Relaxed structures from a DFT study of the gas-phase abstraction Ni(tmeda)Cl2 + SiH3 → Ni(tmeda)Cl + SiH3Cl; tmeda: tetramethylethylenediamine

They can include metastable forms and fragments. Learned potentials proposed many of the starting structures.

The products' complex (6 C, 2 Cl, 19 H, 2 N, 1 Ni and 1 Si atoms, doublet), relaxed in ωB97X-D3(BJ):
31
pbc="F F F"
Ni -0.877 -0.411 -0.517
C 1.847 -1.575 -0.99
H 1.38 -2.57 -0.983
H 1.752 -1.151 -1.999
H 2.92 -1.682 -0.742
N 1.159 -0.709 -0.024
C 1.211 -1.325 1.312
H 0.633 -0.732 2.032
H 2.255 -1.411 1.671
H 0.767 -2.328 1.263
C 1.746 0.64 -0.026
H 2.742 0.642 0.457
H 1.895 0.934 -1.076
C 0.83 1.642 0.666
H 1.272 2.655 0.614
H 0.741 1.388 1.731
N -0.518 1.611 0.08
C -1.526 2.093 1.032
H -1.51 1.466 1.935
H -2.519 2 0.575
H -1.341 3.146 1.317
C -0.593 2.394 -1.161
H 0.156 2.039 -1.883
H -1.587 2.255 -1.607
H -0.42 3.47 -0.967
Cl -3.128 -0.233 -0.947
Cl -0.867 -4.355 0.03
Si -2.021 -2.605 -0.369
H -0.957 -1.981 -1.276
H -2.303 -2.179 1.014
H -3.138 -3.128 -1.164

The products' complex (6 C, 2 Cl, 19 H, 2 N, 1 Ni and 1 Si atoms, doublet), relaxed in ωB97X-V:
31
pbc="F F F"
Ni -0.885 -0.418 -0.501
C 1.852 -1.565 -1
H 1.4 -2.568 -0.991
H 1.744 -1.141 -2.01
H 2.93 -1.657 -0.76
N 1.16 -0.709 -0.025
C 1.244 -1.33 1.308
H 0.681 -0.74 2.046
H 2.298 -1.413 1.643
H 0.803 -2.337 1.268
C 1.744 0.645 -0.027
H 2.743 0.648 0.455
H 1.892 0.941 -1.078
C 0.824 1.641 0.667
H 1.26 2.659 0.616
H 0.736 1.387 1.734
N -0.525 1.604 0.08
C -1.529 2.1 1.034
H -1.514 1.479 1.943
H -2.526 2.014 0.58
H -1.331 3.155 1.311
C -0.599 2.393 -1.16
H 0.15 2.041 -1.886
H -1.595 2.262 -1.606
H -0.421 3.469 -0.958
Cl -3.123 -0.2 -0.97
Cl -0.91 -4.396 0.055
Si -2.04 -2.639 -0.358
H -0.942 -1.977 -1.198
H -2.397 -2.221 1.012
H -3.125 -3.124 -1.222

The reactants' complex (6 C, 2 Cl, 19 H, 2 N, 1 Ni and 1 Si atoms, doublet), relaxed in ωB97X-D3(BJ):
31
pbc="F F F"
Ni -0.298 1.056 0.419
C -2.552 -0.805 -0.488
H -2.165 -0.597 -1.493
H -3.064 -1.785 -0.483
H -3.273 -0.012 -0.255
N -1.469 -0.782 0.505
C -2.038 -1.034 1.837
H -1.246 -0.988 2.593
H -2.539 -2.02 1.872
H -2.773 -0.251 2.068
C -0.435 -1.781 0.19
H -0.89 -2.755 -0.075
H 0.166 -1.937 1.097
C 0.452 -1.3 -0.946
H -0.16 -1.087 -1.833
H 1.178 -2.085 -1.227
N 1.163 -0.053 -0.587
C 1.639 0.608 -1.816
H 2.238 1.488 -1.551
H 0.778 0.942 -2.408
H 2.266 -0.081 -2.41
C 2.312 -0.341 0.29
H 2.783 0.603 0.592
H 1.978 -0.842 1.205
H 3.05 -0.972 -0.238
Cl -1.442 2.166 -1.097
Cl 0.347 1.158 2.525
Si 0.796 3.049 0.429
H 0 4.02 1.206
H 2.149 2.857 1.019
H 1.047 3.56 -0.942
